Relaxed surfaces of SnSe (P213)

Miller indices refer to the conventional cell with roughly a = 6.2 Å. A slab's termination, or an adsorbate's site, needn't be the most stable one. Unless it was free, the lattice is the bulk crystal's, which may come from another functional.

A (310) slab (24 Se and 24 Sn atoms), relaxed in r2SCAN with the first 16 atoms held:
48
Lattice="6.1754 0 0 0 19.5285 0 0 0 24.8927" pbc="T T F"
Sn 6.074 5.986 11.046
Sn 0.101 15.559 11.11
Se 2.892 15.87 11.106
Se 3.284 5.735 11.229
Se 0.196 12.817 11.71
Se 5.98 2.682 11.834
Sn 3.189 2.993 11.83
Sn 2.987 12.566 11.894
Sn 6.074 0.128 12.999
Sn 0.101 9.7 13.063
Se 2.892 10.012 13.058
Se 3.284 19.405 13.182
Se 0.196 6.959 13.663
Sn 2.987 6.707 13.847
Se 5.98 16.351 13.787
Sn 3.189 16.663 13.783
Sn 5.832 17.481 7.342
Sn 0.326 7.7 7.39
Se 3.07 17.602 7.407
Se 3.105 7.801 7.5
Se 0.282 5.102 8.211
Se 5.83 14.81 8.166
Sn 3.007 5.118 8.352
Sn 3.082 15.025 8.388
Sn 6.012 11.999 9.135
Sn 0.095 1.934 9.189
Se 2.837 2.033 9.256
Se 3.315 11.633 9.306
Se 6.164 18.599 9.796
Sn 2.87 18.683 9.924
Se 6.16 8.644 9.953
Sn 3.303 8.875 9.963
Sn 0.215 3.819 14.93
Se 3.072 4.05 14.939
Sn 5.957 13.539 14.969
Se 3.076 13.623 15.096
Se 0.227 1.061 15.587
Se 5.924 10.66 15.636
Sn 3.183 10.76 15.703
Sn 2.925 0.694 15.758
Sn 6.095 7.576 16.541
Sn 6.17 17.197 16.504
Se 3.37 7.592 16.682
Se 2.742 17.412 16.727
Se 0.017 4.893 17.393
Sn 3.413 4.993 17.503
Se 6.157 14.62 17.486
Sn 2.744 14.741 17.55

A (210) slab (16 Se and 16 Sn atoms), relaxed in r2SCAN with the first 12 atoms held:
32
Lattice="6.1754 0 0 0 13.8087 0 0 0 25.2365" pbc="T T F"
Se 5.98 3.88 11.15
Sn 3.189 4.188 11.102
Se 2.892 11.31 11.325
Sn 0.101 11.002 11.373
Se 0.196 8.373 12.356
Sn 2.987 8.15 12.573
Sn 6.074 1.517 12.663
Se 3.284 1.293 12.881
Se 5.98 12.165 13.912
Sn 3.189 12.473 13.863
Sn 0.101 5.478 14.135
Se 2.892 5.786 14.087
Sn 5.802 12.412 7.333
Se 3.048 12.554 7.409
Se 5.813 9.884 8.549
Sn 0.132 2.774 8.654
Se 2.87 2.895 8.708
Sn 3.056 10.138 8.753
Se 6.139 0.117 9.58
Sn 2.918 0.216 9.735
Sn 5.979 7.251 9.894
Se 3.295 6.876 10.142
Se 0.208 2.79 15.095
Sn 2.892 2.415 15.343
Sn 6.006 9.45 15.501
Se 3.051 9.549 15.656
Se 5.957 6.771 16.528
Sn 6.143 13.337 16.483
Sn 3.219 6.893 16.583
Se 2.725 13.591 16.687
Se 6.136 10.921 17.828
Sn 2.715 11.063 17.904

A (110) slab (12 Se and 12 Sn atoms), relaxed in r2SCAN:
24
Lattice="6.1754 0 0 0 8.7334 0 0 0 25.1967" pbc="T T F"
Sn 0.28 4.323 7.196
Sn 5.903 8.689 7.195
Se 3.163 0.009 7.414
Se 3.018 4.374 7.412
Se 0.073 2.114 8.94
Se 6.109 6.482 8.94
Sn 3.012 2.155 9.16
Sn 3.172 6.519 9.159
Sn 6.022 4.364 11.611
Sn 0.153 8.731 11.614
Se 2.989 0.043 11.805
Se 3.185 4.414 11.807
Se 6.076 2.14 13.392
Se 0.097 6.503 13.39
Sn 3.241 2.186 13.583
Sn 2.934 6.553 13.585
Sn 6.1 0.029 16.037
Sn 0.085 4.398 16.038
Se 3.161 0.07 16.257
Se 3.022 4.434 16.257
Se 0.075 2.174 17.783
Se 6.106 6.543 17.784
Sn 2.815 2.227 18.002
Sn 3.368 6.594 18.001
